Relaxed structures from a DFT study of W on S's site beside a vacancy of S across the layer in free-standing monolayer 2H-WS2

They can include metastable forms and reference structures, such as a clean host or a free molecule. Learned potentials proposed many of the starting structures, and made any amorphous part.

A slab (S70W37, charge -2, net moment 2 μB), relaxed in r2SCAN+rVV10:
107
Lattice="19.0199 0 0 -9.5099 16.4717 0 0 0 19" pbc="T T F"
S 3.278 1.719 7.841
S 6.389 1.795 7.916
S 9.51 1.809 7.928
S 12.632 1.807 7.932
S 15.742 1.772 7.868
S 4.744 4.577 7.943
S 7.924 4.587 7.93
S 11.085 4.59 7.937
S -1.565 15.514 7.949
S -1.574 4.529 7.991
S 1.535 4.481 8.009
S 14.254 4.591 7.965
S -3.173 7.306 7.994
S -0.01 7.284 8.008
S 3.155 7.285 7.993
S 6.332 7.345 7.962
S 9.502 7.359 7.956
S 12.671 7.351 7.966
S -1.583 10.031 8.002
S 1.586 10.027 8.003
S -4.761 10.076 7.991
S 4.761 10.075 7.991
S 7.927 10.118 7.984
S 11.085 10.118 7.984
S -3.162 12.784 7.983
S 0.007 12.77 7.98
S 3.175 12.791 7.983
S -6.352 12.853 7.995
S 6.373 12.874 8.001
S 9.509 12.904 8.015
S -4.721 15.517 7.968
S 1.583 15.521 7.953
S 4.747 15.541 7.979
S -7.94 15.686 8.039
S 8.015 15.749 8.07
W 3.252 0.01 9.541
W 1.778 2.592 9.492
W 4.814 2.708 9.469
W 7.94 2.738 9.485
W 11.068 2.742 9.493
W 14.19 2.721 9.498
W 17.175 2.711 9.539
W 3.159 5.438 9.536
W 6.342 5.492 9.499
W 9.501 5.506 9.498
W 12.657 5.506 9.51
W 4.749 8.229 9.54
W 14.255 8.238 9.544
W 7.919 8.263 9.525
W 11.084 8.265 9.527
W -6.344 11.011 9.55
W 6.346 11.019 9.549
W -4.732 13.715 9.548
W -1.572 13.702 9.535
W 1.584 13.705 9.535
W 4.748 13.726 9.549
W -3.129 16.449 9.508
W 0.004 16.453 9.506
W 3.143 16.46 9.517
W 15.788 0.057 9.553
W -0.025 5.486 9.588
W 15.838 5.479 9.552
W -1.589 8.207 9.57
W 1.574 8.195 9.568
W -3.165 10.968 9.553
W 0.003 10.954 9.557
W 3.171 10.97 9.552
W 9.506 11.038 9.551
W -7.913 13.797 9.569
W 7.937 13.831 9.573
W 0.096 0.218 9.691
S 3.296 1.812 11.094
S 6.384 1.821 11.054
S 9.502 1.825 11.058
S 12.619 1.826 11.072
S 15.703 1.82 11.139
W -0.015 2.422 11.118
S 1.557 4.44 11.126
S 4.781 4.542 11.051
S 7.926 4.573 11.051
S 11.072 4.579 11.058
S 14.211 4.563 11.07
S -3.196 7.303 11.117
S 3.177 7.268 11.106
S 6.345 7.313 11.079
S 9.5 7.331 11.074
S 12.655 7.326 11.087
S -1.587 10.047 11.12
S 1.592 10.04 11.117
S -4.766 10.069 11.107
S 4.765 10.065 11.104
S 7.927 10.092 11.099
S 11.084 10.094 11.1
S -6.336 12.84 11.117
S -3.151 12.798 11.11
S 0.006 12.794 11.105
S 3.165 12.802 11.108
S 6.355 12.86 11.114
S 9.509 12.882 11.117
S -4.69 15.544 11.101
S -1.561 15.544 11.083
S 1.573 15.546 11.084
S 4.716 15.557 11.102
S 7.937 15.709 11.145
S -1.619 4.513 11.158
S -0.008 7.306 11.153
S -7.889 15.646 11.159

A slab (S70W37, charge -2, net moment 4 μB), relaxed in r2SCAN+rVV10:
107
Lattice="19.0199 0 0 -9.5099 16.4717 0 0 0 19" pbc="T T F"
S 3.123 1.797 7.726
S 6.326 1.824 7.748
S 1.534 4.496 7.744
S 4.734 4.561 7.742
S 7.919 4.569 7.746
S 3.153 7.297 7.748
S 6.331 7.317 7.743
S 9.508 7.322 7.746
S 4.752 10.066 7.746
S 7.923 10.077 7.74
S 11.097 10.076 7.742
S -6.342 12.83 7.743
S 6.348 12.838 7.743
S 9.51 12.84 7.732
S -7.922 15.627 7.718
S -4.75 15.556 7.747
S 7.954 15.644 7.731
S 9.511 1.826 7.756
S 12.696 1.831 7.761
S 15.905 1.83 7.765
S -1.558 4.509 7.77
S 11.098 4.572 7.754
S 14.278 4.566 7.766
S -3.162 7.3 7.76
S -0.005 7.297 7.757
S 12.684 7.318 7.753
S -4.752 10.066 7.753
S -1.584 10.058 7.756
S 1.582 10.059 7.751
S -3.167 12.81 7.755
S 0.001 12.809 7.757
S 3.171 12.814 7.751
S -1.583 15.554 7.757
S 1.589 15.557 7.757
S 4.764 15.57 7.755
W 3.169 0.004 9.307
W 12.684 0 9.32
W 15.866 0.018 9.32
W 0.039 0.135 9.285
W 1.524 2.642 9.313
W 4.731 2.735 9.302
W 7.916 2.74 9.31
W 11.097 2.743 9.317
W 14.28 2.74 9.327
W -3.157 5.472 9.326
W -0.005 5.458 9.323
W 3.143 5.454 9.301
W 6.329 5.483 9.302
W 9.505 5.49 9.308
W 12.681 5.489 9.317
W -4.752 8.233 9.315
W -1.583 8.228 9.318
W 1.579 8.224 9.311
W 4.744 8.228 9.304
W 7.919 8.241 9.301
W 11.093 8.243 9.306
W -6.342 10.995 9.306
W -3.168 10.98 9.316
W 0.001 10.976 9.316
W 3.169 10.98 9.309
W 6.341 10.996 9.301
W 9.51 10.999 9.296
W -4.755 13.732 9.311
W -1.584 13.724 9.319
W 1.588 13.725 9.317
W 4.759 13.737 9.309
W -7.934 13.76 9.291
W 7.941 13.771 9.291
W -3.173 16.469 9.314
W 0.001 16.468 9.318
W -1.556 2.707 9.388
S 9.508 12.84 10.85
S 3.101 1.829 10.881
S 6.319 1.832 10.87
S 9.504 1.831 10.875
S 12.686 1.83 10.882
S 15.885 1.821 10.918
S -1.556 4.538 10.914
S 1.54 4.481 10.877
S 4.735 4.565 10.859
S 7.914 4.575 10.867
S 11.09 4.577 10.874
S 14.268 4.573 10.882
S -3.167 7.31 10.88
S 0.003 7.304 10.875
S 3.159 7.29 10.864
S 6.333 7.318 10.861
S 9.504 7.327 10.864
S 12.676 7.325 10.872
S -4.761 10.071 10.872
S -1.584 10.061 10.878
S 1.589 10.057 10.872
S 4.759 10.066 10.864
S 7.926 10.079 10.858
S 11.089 10.081 10.862
S -6.359 12.836 10.864
S -3.173 12.81 10.877
S 0.003 12.807 10.879
S 3.178 12.81 10.872
S 6.363 12.84 10.86
S -7.977 15.635 10.863
S -4.759 15.557 10.877
S -1.586 15.556 10.879
S 1.587 15.554 10.88
S 4.767 15.559 10.876
S 7.993 15.652 10.862
W 0 1.827 11.282

A slab (S70W37, charge +2), relaxed in HSE06:
107
Lattice="18.9535 0 0 -9.4768 16.4142 0 0 0 19" pbc="T T F"
S 1.532 4.623 7.842
S 7.818 15.511 7.842
S 3.135 1.806 7.887
S 6.304 1.836 7.941
S 9.487 1.828 7.949
S 11.087 4.549 7.945
S 4.752 4.555 7.895
S 7.917 4.55 7.924
S -0.019 7.301 7.935
S 3.156 7.316 7.892
S 6.33 7.293 7.899
S 9.5 7.282 7.92
S 12.66 7.274 7.945
S -4.737 10.019 7.949
S -1.596 10.033 7.945
S 1.561 10.043 7.919
S 4.73 10.035 7.898
S 7.905 10.021 7.899
S 11.074 10.018 7.924
S -6.336 12.772 7.941
S -0.021 12.778 7.942
S 3.139 12.776 7.919
S 6.298 12.758 7.892
S 9.487 12.757 7.895
S -7.894 15.531 7.887
S 1.57 15.515 7.945
S 4.724 15.516 7.936
S 12.678 1.831 7.958
S 15.924 1.829 7.989
S -1.52 4.444 7.989
S 14.258 4.535 7.967
S -3.144 7.254 7.958
S -3.18 12.775 7.953
S -4.759 15.514 7.958
S -1.598 15.516 7.953
W 1.587 2.814 9.379
W 3.168 5.481 9.435
W 7.893 13.665 9.435
W 9.413 16.369 9.38
W 3.117 0.024 9.495
W 6.294 0.018 9.509
W 9.469 0.008 9.508
W 12.636 0.003 9.505
W 15.805 0 9.489
W 7.894 2.741 9.498
W 11.077 2.734 9.509
W 14.273 2.72 9.526
W 4.702 2.755 9.474
W -3.117 5.428 9.526
W 0.005 5.462 9.489
W 6.325 5.474 9.464
W 9.491 5.466 9.489
W 12.661 5.457 9.512
W -4.726 8.19 9.509
W -1.582 8.205 9.505
W 1.581 8.213 9.471
W 4.743 8.21 9.454
W 7.907 8.201 9.463
W 11.068 8.197 9.489
W -3.17 10.946 9.508
W -0.01 10.948 9.494
W 3.155 10.945 9.47
W 6.317 10.937 9.454
W 9.478 10.935 9.464
W 12.629 10.943 9.498
W -4.766 13.69 9.509
W -1.598 13.689 9.508
W 1.57 13.684 9.494
W 4.734 13.674 9.471
W 11.021 13.7 9.474
W -1.414 2.639 9.615
S 1.598 4.553 11.005
S 4.734 4.584 11.015
S 7.896 4.571 11.043
S 0.015 7.302 11.043
S 3.17 7.294 11.012
S 6.321 7.3 11.018
S 9.477 7.295 11.039
S 1.585 10.032 11.037
S 4.742 10.028 11.017
S 7.894 10.026 11.018
S 11.045 10.026 11.043
S 3.16 12.761 11.037
S 6.324 12.757 11.012
S 9.453 12.758 11.015
S 4.74 15.486 11.043
S 7.912 15.489 11.005
S 3.044 1.842 11.09
S 9.477 1.833 11.062
S 12.662 1.82 11.071
S 15.877 1.792 11.103
S 6.284 1.853 11.051
S -1.51 4.503 11.103
S 14.243 4.543 11.079
S 11.066 4.558 11.062
S -3.142 7.274 11.071
S 12.641 7.287 11.062
S -4.747 10.025 11.062
S -1.582 10.035 11.061
S -6.36 12.781 11.051
S -3.18 12.775 11.066
S -0.007 12.771 11.056
S -4.771 15.521 11.059
S -1.597 15.516 11.066
S 1.574 15.502 11.061
S -7.971 15.593 11.09
W 0.479 1.547 11.158

A slab (S70W37, charge +1, net moment 1 μB), relaxed in HSE06:
107
Lattice="18.9535 0 0 -9.4768 16.4142 0 0 0 19" pbc="T T F"
S 3.108 1.802 7.828
S 6.301 1.826 7.838
S 9.476 1.824 7.838
S 12.651 1.825 7.836
S 15.843 1.802 7.822
S -1.536 4.529 7.811
S 1.538 4.525 7.835
S 4.724 4.551 7.835
S 7.891 4.556 7.833
S 11.058 4.556 7.831
S 14.227 4.552 7.829
S -3.153 7.279 7.835
S -0.001 7.291 7.841
S 3.153 7.28 7.838
S 6.312 7.292 7.834
S 9.475 7.295 7.83
S 12.638 7.293 7.83
S -4.74 10.03 7.836
S -1.58 10.028 7.84
S 1.581 10.028 7.842
S 4.739 10.03 7.84
S 7.896 10.035 7.833
S 11.055 10.035 7.831
S -6.33 12.78 7.837
S -3.161 12.767 7.839
S 0.002 12.767 7.843
S 3.163 12.768 7.843
S 6.326 12.779 7.837
S 9.477 12.781 7.832
S -4.742 15.503 7.839
S -1.581 15.504 7.841
S 1.583 15.504 7.842
S 4.745 15.506 7.849
S -7.904 15.557 7.818
S 7.907 15.555 7.834
W 3.147 0.002 9.395
W 6.312 0.003 9.397
W 9.477 0.002 9.398
W 12.642 0.006 9.399
W 15.814 0.013 9.397
W 0.017 0.069 9.391
W -1.521 2.715 9.381
W 1.516 2.691 9.392
W 4.711 2.731 9.391
W 7.889 2.735 9.394
W 11.063 2.736 9.393
W 14.24 2.735 9.388
W -3.143 5.448 9.387
W -0.006 5.455 9.394
W 3.143 5.45 9.392
W 6.31 5.467 9.392
W 9.476 5.47 9.389
W 12.64 5.468 9.387
W -4.736 8.2 9.391
W -1.582 8.2 9.396
W 1.58 8.199 9.398
W 4.734 8.2 9.395
W 7.896 8.207 9.39
W 11.056 8.207 9.388
W -6.323 10.949 9.392
W -3.161 10.941 9.396
W 0 10.94 9.399
W 3.161 10.941 9.399
W 6.322 10.948 9.394
W 9.477 10.949 9.389
W -7.909 13.705 9.39
W -4.745 13.68 9.396
W -1.581 13.679 9.398
W 1.583 13.68 9.401
W 4.747 13.681 9.4
W 7.909 13.699 9.391
S 4.728 4.552 10.947
S 7.894 4.56 10.949
S 11.059 4.561 10.947
S 14.222 4.557 10.942
S -3.157 7.276 10.948
S 6.317 7.291 10.95
S 9.477 7.295 10.946
S 12.635 7.292 10.946
S -4.743 10.027 10.949
S 7.9 10.032 10.949
S 11.054 10.032 10.947
S -6.332 12.778 10.95
S 9.479 12.775 10.945
S 3.095 1.816 10.963
S 6.301 1.828 10.951
S 9.477 1.829 10.951
S 12.653 1.833 10.951
S 15.858 1.836 10.962
S -1.55 4.501 10.967
S 1.545 4.506 10.959
S -0.003 7.29 10.951
S 3.155 7.277 10.953
S -1.583 10.026 10.955
S 1.581 10.026 10.956
S 4.743 10.028 10.953
S -3.163 12.765 10.954
S 0 12.766 10.956
S 3.164 12.766 10.958
S 6.333 12.776 10.953
S -4.74 15.501 10.953
S -1.581 15.505 10.955
S 1.582 15.507 10.957
S 4.746 15.508 10.952
S 7.936 15.549 10.96
S -7.926 15.559 10.97
W -0.01 1.832 11.189

A slab (S70W37, charge -1, net moment 1 μB), relaxed in HSE06:
107
Lattice="18.9535 0 0 -9.4768 16.4142 0 0 0 19" pbc="T T F"
S 3.235 1.737 7.832
S 15.717 1.736 7.831
S 6.352 1.797 7.89
S 9.477 1.804 7.892
S 12.601 1.797 7.889
S 4.735 4.565 7.914
S 7.901 4.569 7.897
S 11.053 4.569 7.897
S 14.219 4.564 7.914
S 6.317 7.317 7.928
S 9.477 7.327 7.919
S 12.637 7.317 7.928
S 7.903 10.075 7.946
S 11.051 10.075 7.946
S -3.162 12.745 7.948
S 0 12.73 7.943
S 3.162 12.745 7.948
S -4.727 15.477 7.937
S -1.572 15.467 7.916
S 1.572 15.466 7.916
S 4.727 15.476 7.936
S -1.55 4.481 7.972
S 1.551 4.482 7.972
S -3.153 7.263 7.957
S 0 7.269 7.965
S 3.153 7.264 7.958
S -4.745 10.036 7.954
S -1.581 9.999 7.963
S 1.581 9.999 7.963
S 4.745 10.036 7.954
S -6.343 12.814 7.963
S 6.343 12.813 7.962
S 9.477 12.846 7.974
S -7.953 15.654 8.015
S 7.952 15.653 8.014
W 4.787 2.712 9.442
W 7.913 2.731 9.449
W 11.041 2.73 9.449
W 14.166 2.711 9.442
W 3.218 0.024 9.51
W 15.735 0.023 9.51
W 1.736 2.615 9.481
W 17.217 2.613 9.48
W 3.163 5.428 9.501
W 15.791 5.427 9.501
W 0.001 5.474 9.54
W 6.329 5.474 9.465
W 9.477 5.482 9.458
W 12.625 5.473 9.465
W -1.579 8.176 9.525
W 1.579 8.176 9.525
W 4.74 8.2 9.502
W 7.901 8.229 9.486
W 11.053 8.229 9.486
W 14.214 8.199 9.502
W -3.159 10.929 9.511
W 0 10.917 9.514
W 3.159 10.929 9.511
W -6.325 10.97 9.509
W 6.325 10.97 9.509
W 9.477 10.989 9.51
W -4.73 13.676 9.509
W -1.575 13.658 9.495
W 1.574 13.658 9.495
W 4.73 13.676 9.509
W -7.904 13.756 9.531
W 7.904 13.756 9.53
W -3.133 16.398 9.473
W 0 16.397 9.466
W 3.133 16.398 9.472
W -0.001 0.212 9.642
S 6.357 1.82 11.015
S 9.477 1.819 11.012
S 12.597 1.819 11.015
S 4.774 4.534 11.02
S 14.18 4.534 11.019
S 7.909 4.556 11.012
S 11.045 4.556 11.012
S 6.332 7.289 11.039
S 9.477 7.299 11.031
S 12.622 7.289 11.038
S -1.564 15.494 11.038
S 1.564 15.494 11.038
S 3.265 1.815 11.064
S 15.688 1.814 11.064
S -1.565 4.445 11.087
S 1.567 4.446 11.088
S -3.173 7.253 11.064
S 0 7.287 11.101
S 3.173 7.254 11.065
S -4.749 10.027 11.061
S -1.585 10.011 11.072
S 1.585 10.011 11.072
S 4.749 10.028 11.061
S 7.904 10.05 11.056
S 11.05 10.05 11.056
S -6.326 12.8 11.071
S -3.151 12.756 11.063
S 0 12.751 11.059
S 3.15 12.756 11.063
S 6.325 12.799 11.071
S 9.477 12.823 11.074
S -4.691 15.498 11.061
S 4.691 15.497 11.061
S -7.898 15.611 11.112
S 7.898 15.611 11.112
W -0.001 2.356 11.169

A slab (S70W37, charge -2), relaxed in HSE06:
107
Lattice="18.9535 0 0 -9.4768 16.4142 0 0 0 19" pbc="T T F"
S 3.248 1.727 7.825
S 15.705 1.727 7.826
S 6.352 1.801 7.892
S 9.477 1.809 7.895
S 12.601 1.801 7.892
S 4.719 4.567 7.916
S 7.897 4.571 7.899
S 11.057 4.571 7.899
S 14.235 4.567 7.917
S 0 7.328 7.907
S 6.307 7.316 7.933
S 9.477 7.326 7.922
S 12.647 7.316 7.933
S 7.9 10.071 7.95
S 11.054 10.071 7.949
S 0 12.744 7.944
S -3.16 12.751 7.95
S -4.722 15.475 7.938
S -1.571 15.473 7.917
S 1.571 15.473 7.918
S 4.722 15.475 7.939
S -1.507 4.467 8.005
S 1.506 4.467 8.005
S -3.135 7.265 7.963
S 3.135 7.265 7.962
S -4.738 10.035 7.957
S -1.577 10.015 7.967
S 1.578 10.015 7.967
S 4.738 10.035 7.957
S -6.338 12.809 7.964
S 3.16 12.751 7.95
S 6.338 12.808 7.965
S 9.477 12.839 7.978
S -7.947 15.643 8.019
S 7.946 15.643 8.019
W 4.783 2.711 9.443
W 14.17 2.711 9.443
W 3.225 0.019 9.512
W 15.728 0.019 9.513
W 1.739 2.574 9.483
W 17.215 2.574 9.483
W 7.912 2.733 9.451
W 11.041 2.733 9.451
W 3.139 5.42 9.499
W 15.814 5.42 9.499
W 6.32 5.472 9.466
W 9.477 5.482 9.459
W 12.633 5.473 9.466
W -4.726 8.199 9.504
W -1.543 8.193 9.53
W 1.543 8.193 9.53
W 4.726 8.199 9.504
W 7.897 8.225 9.487
W 11.056 8.226 9.487
W -3.157 10.94 9.514
W 0 10.939 9.518
W 3.157 10.94 9.515
W -6.321 10.967 9.511
W 6.321 10.967 9.511
W 9.477 10.984 9.511
W -7.899 13.746 9.533
W -4.727 13.676 9.511
W -1.574 13.667 9.497
W 1.574 13.667 9.498
W 4.727 13.676 9.512
W 7.899 13.746 9.534
W -3.131 16.402 9.475
W 0 16.404 9.468
W 3.131 16.402 9.475
W 0 5.632 9.551
W 0 0.184 9.656
S 6.355 1.824 11.016
S 9.477 1.825 11.014
S 12.598 1.824 11.016
S 4.757 4.537 11.018
S 14.196 4.538 11.019
S 7.904 4.558 11.013
S 11.049 4.558 11.013
S 6.322 7.287 11.037
S 9.477 7.298 11.032
S 12.631 7.288 11.037
S -1.563 15.501 11.041
S 1.563 15.501 11.041
S 3.27 1.807 11.071
S 15.683 1.807 11.072
W 0 2.334 11.127
S -1.534 4.435 11.065
S 1.534 4.434 11.064
S -3.155 7.253 11.063
S 3.155 7.252 11.063
S -4.743 10.026 11.063
S -1.582 10.029 11.076
S 1.582 10.029 11.076
S 4.743 10.026 11.063
S 7.901 10.045 11.057
S 11.053 10.046 11.057
S -6.321 12.794 11.074
S -3.149 12.763 11.067
S 0 12.767 11.065
S 3.149 12.763 11.067
S 6.321 12.793 11.074
S 9.477 12.816 11.075
S -4.686 15.497 11.064
S 4.686 15.497 11.065
S -7.888 15.595 11.119
S 7.889 15.595 11.119
S 0 7.358 11.175

A slab (S70W37, charge -2), relaxed in HSE06:
107
Lattice="18.9535 0 0 -9.4768 16.4142 0 0 0 19" pbc="T T F"
S 6.255 1.817 7.925
S 9.442 1.814 7.908
S 12.605 1.807 7.905
S 15.762 1.778 7.867
S 4.716 4.537 7.911
S 7.881 4.548 7.895
S 1.556 4.616 7.863
S 11.055 4.552 7.891
S 14.246 4.551 7.912
S -3.121 7.246 7.924
S 0.008 7.312 7.926
S 3.159 7.333 7.903
S 6.312 7.301 7.89
S 9.477 7.295 7.885
S 12.654 7.287 7.895
S -4.712 10.006 7.907
S -1.567 10.021 7.926
S 1.584 10.048 7.919
S 11.065 10.033 7.89
S 4.748 10.067 7.907
S 7.896 10.05 7.894
S -6.286 12.749 7.904
S -3.147 12.756 7.919
S 0 12.768 7.924
S 3.163 12.784 7.926
S 6.342 12.826 7.923
S 9.469 12.798 7.911
S -7.839 15.497 7.866
S -4.729 15.489 7.926
S -1.595 15.498 7.927
S 1.564 15.499 7.92
S 4.722 15.503 7.927
S 3.003 1.792 7.996
S -1.474 4.441 7.997
S 7.948 15.654 7.996
W 6.31 5.473 9.449
W 9.472 5.47 9.443
W 12.639 5.464 9.449
W 7.899 8.213 9.442
W 11.061 8.204 9.442
W 9.482 10.949 9.448
W 15.707 0.045 9.518
W 4.681 2.725 9.486
W 7.861 2.731 9.463
W 11.029 2.732 9.456
W 14.181 2.724 9.459
W 1.492 2.903 9.545
W -3.12 5.429 9.485
W 0.083 5.526 9.516
W 3.167 5.51 9.457
W -4.716 8.179 9.462
W -1.569 8.2 9.489
W 1.584 8.234 9.48
W 4.749 8.234 9.455
W -6.3 10.921 9.455
W -3.148 10.931 9.475
W 0.007 10.947 9.483
W 3.165 10.96 9.475
W 6.332 10.977 9.462
W -7.869 13.654 9.458
W -4.718 13.663 9.481
W -1.58 13.672 9.483
W 1.573 13.683 9.483
W 4.74 13.692 9.489
W 7.916 13.734 9.484
W -6.312 16.316 9.517
W -9.289 16.407 9.549
W -3.171 16.41 9.49
W -0.016 16.412 9.475
W 3.136 16.405 9.481
W 17.277 2.577 9.551
S 6.276 1.833 11.034
S 9.448 1.832 11.02
S 12.595 1.83 11.023
S 4.734 4.571 11.011
S 7.888 4.566 11.005
S 11.048 4.563 11.003
S 14.209 4.552 11.012
S -3.146 7.256 11.034
S 3.185 7.329 11.022
S 6.325 7.302 11.002
S 9.477 7.296 10.996
S 12.635 7.285 11.004
S -4.73 10.002 11.019
S -1.575 10.029 11.039
S 1.593 10.049 11.039
S 7.907 10.036 11.004
S 11.059 10.022 11.002
S 4.76 10.053 11.018
S -6.302 12.728 11.022
S -3.15 12.747 11.04
S 0 12.767 11.042
S 3.159 12.772 11.039
S 6.346 12.798 11.033
S 9.488 12.764 11.011
S -1.584 15.5 11.04
S 1.558 15.505 11.04
W 0.006 1.824 11.137
S 3.041 1.822 11.051
S 15.698 1.823 11.092
S -1.52 4.462 11.051
S 1.628 4.647 11.089
S 0.016 7.341 11.069
S -7.847 15.417 11.09
S -4.707 15.467 11.07
S 4.692 15.493 11.07
S 7.953 15.603 11.051

A slab (S70W37, charge -1, net moment 1 μB), relaxed in HSE06:
107
Lattice="18.9535 0 0 -9.4768 16.4142 0 0 0 19" pbc="T T F"
S -1.54 4.669 7.831
S -7.781 15.48 7.831
S 7.859 4.544 7.945
S 11.041 4.549 7.927
S 14.215 4.555 7.913
S -3.151 7.339 7.889
S 0.019 7.319 7.935
S 6.286 7.269 7.945
S 9.452 7.28 7.919
S 12.628 7.294 7.897
S -4.719 10.041 7.892
S 1.602 10.04 7.947
S 7.881 10.022 7.927
S 11.053 10.024 7.897
S -1.55 10.056 7.915
S -6.275 12.75 7.889
S -3.122 12.779 7.915
S 0.034 12.786 7.941
S 9.474 12.767 7.913
S -4.708 15.506 7.935
S -1.56 15.517 7.947
S 3.003 1.797 8.012
S 6.267 1.823 7.961
S 9.471 1.828 7.952
S 12.669 1.836 7.956
S 15.878 1.839 7.969
S 1.479 4.438 8.012
S 4.673 4.521 7.973
S 3.134 7.251 7.961
S 4.74 10.023 7.952
S 3.19 12.782 7.961
S 6.345 12.788 7.956
S 1.608 15.521 7.961
S 4.763 15.516 7.962
S 7.953 15.566 7.97
W -3.159 5.525 9.441
W -4.739 8.223 9.448
W -6.303 10.933 9.449
W -7.85 13.649 9.442
W 9.491 0.008 9.51
W 12.665 0.016 9.522
W 15.796 0 9.536
W 4.67 2.704 9.529
W 7.873 2.729 9.508
W 11.065 2.741 9.501
W 14.254 2.761 9.499
W -1.549 2.931 9.478
W 3.098 5.427 9.529
W 6.28 5.449 9.508
W -0.048 5.511 9.509
W 9.459 5.464 9.485
W 12.631 5.48 9.464
W -1.576 8.238 9.472
W 1.58 8.216 9.508
W 4.721 8.188 9.508
W 7.883 8.194 9.485
W 11.05 8.202 9.457
W 6.328 10.947 9.5
W 9.483 10.933 9.464
W -3.142 10.952 9.465
W 0.018 10.958 9.493
W 3.173 10.95 9.51
W -4.709 13.665 9.472
W -1.557 13.685 9.493
W 1.604 13.692 9.512
W 4.767 13.695 9.522
W 7.94 13.698 9.499
W -9.292 16.341 9.479
W -6.307 16.353 9.509
W -3.15 16.409 9.508
W 1.398 2.631 9.639
S 11.057 4.575 11.038
S 14.222 4.603 11.019
S -3.172 7.331 11.014
S 9.475 7.294 11.03
S 12.636 7.307 11.011
S -4.732 10.034 11.012
S -1.577 10.049 11.037
S 7.912 10.023 11.038
S 11.067 10.023 11.011
S -6.292 12.736 11.014
S 9.519 12.75 11.019
S -3.141 12.759 11.037
S 3.066 1.772 11.11
S 6.288 1.815 11.07
S 9.477 1.835 11.06
S 12.668 1.857 11.063
S 15.904 1.868 11.086
S 1.488 4.505 11.11
S 4.692 4.533 11.072
S 7.88 4.556 11.055
S -1.621 4.655 11.062
S -0.017 7.339 11.059
S 3.137 7.273 11.07
S 6.307 7.281 11.055
S 1.587 10.044 11.061
S 4.749 10.024 11.059
S 0.016 12.775 11.057
S 3.181 12.773 11.07
S 6.363 12.777 11.062
S -7.835 15.417 11.062
S -4.708 15.465 11.06
S -1.564 15.501 11.061
S 1.597 15.518 11.07
S 4.749 15.508 11.097
S 7.991 15.573 11.085
W -0.457 1.559 11.169

A slab (S70W37, charge +2), relaxed in r2SCAN+rVV10:
107
Lattice="19.0199 0 0 -9.5099 16.4717 0 0 0 19" pbc="T T F"
S 3.144 1.813 7.896
S 6.329 1.841 7.947
S 1.539 4.639 7.853
S 4.769 4.572 7.903
S 7.946 4.566 7.931
S -0.018 7.329 7.944
S 3.169 7.343 7.9
S 6.353 7.319 7.906
S 9.534 7.307 7.927
S 1.568 10.078 7.927
S 4.748 10.07 7.906
S 7.933 10.056 7.906
S 11.113 10.052 7.931
S -6.355 12.815 7.947
S -0.02 12.823 7.95
S 3.151 12.82 7.927
S 6.32 12.801 7.9
S 9.52 12.8 7.903
S -7.923 15.587 7.896
S 4.738 15.568 7.944
S 7.846 15.564 7.853
S 9.521 1.834 7.956
S 12.721 1.836 7.965
S 15.976 1.831 7.996
S -1.523 4.466 7.997
S 11.125 4.564 7.951
S 14.308 4.55 7.974
S -3.155 7.282 7.965
S 12.705 7.3 7.951
S -4.753 10.055 7.956
S -1.6 10.068 7.953
S -3.189 12.819 7.96
S -4.773 15.567 7.964
S -1.602 15.569 7.96
S 1.575 15.569 7.953
W 1.601 2.828 9.397
W 3.181 5.503 9.447
W 7.92 13.711 9.447
W 9.446 16.415 9.397
W 3.129 0.023 9.504
W 6.318 0.018 9.521
W 9.502 0.008 9.521
W 12.679 0.003 9.518
W 11.115 2.743 9.521
W 14.32 2.728 9.537
W 4.722 2.762 9.485
W 7.923 2.751 9.509
W -3.128 5.451 9.537
W 0.006 5.485 9.501
W 6.349 5.493 9.476
W 9.525 5.485 9.5
W 12.705 5.476 9.523
W -4.743 8.219 9.521
W -1.588 8.235 9.518
W 1.588 8.243 9.484
W 4.761 8.239 9.466
W 7.936 8.229 9.475
W 11.107 8.225 9.5
W -3.181 10.984 9.52
W -0.009 10.986 9.507
W 3.167 10.983 9.482
W 6.34 10.974 9.466
W 9.512 10.972 9.476
W 12.674 10.98 9.509
W -4.782 13.736 9.521
W -1.603 13.736 9.52
W 1.576 13.732 9.507
W 4.75 13.72 9.484
W 11.064 13.746 9.485
W 6.347 16.469 9.501
W -1.428 2.655 9.632
S 1.606 4.576 11.023
S 4.753 4.598 11.03
S 3.183 7.32 11.03
S 6.344 7.325 11.035
S 4.76 10.063 11.035
S 7.923 10.06 11.035
S 6.347 12.8 11.03
S 9.489 12.801 11.03
S 7.935 15.538 11.023
W 0.431 1.58 11.147
S 3.06 1.85 11.101
S 9.51 1.84 11.079
S 12.705 1.826 11.088
S 15.927 1.797 11.122
S 6.308 1.858 11.068
S -1.518 4.525 11.122
S 7.925 4.587 11.059
S 11.105 4.574 11.078
S 14.293 4.559 11.094
S -3.154 7.301 11.088
S 0.016 7.329 11.059
S 9.512 7.319 11.056
S 12.686 7.312 11.078
S -4.763 10.061 11.079
S -1.588 10.071 11.079
S 1.591 10.068 11.055
S 11.085 10.06 11.059
S -6.38 12.825 11.067
S -3.191 12.819 11.083
S -0.007 12.815 11.074
S 3.171 12.805 11.055
S 4.755 15.538 11.059
S -7.997 15.642 11.101
S -4.788 15.575 11.074
S -1.602 15.57 11.083
S 1.579 15.556 11.079
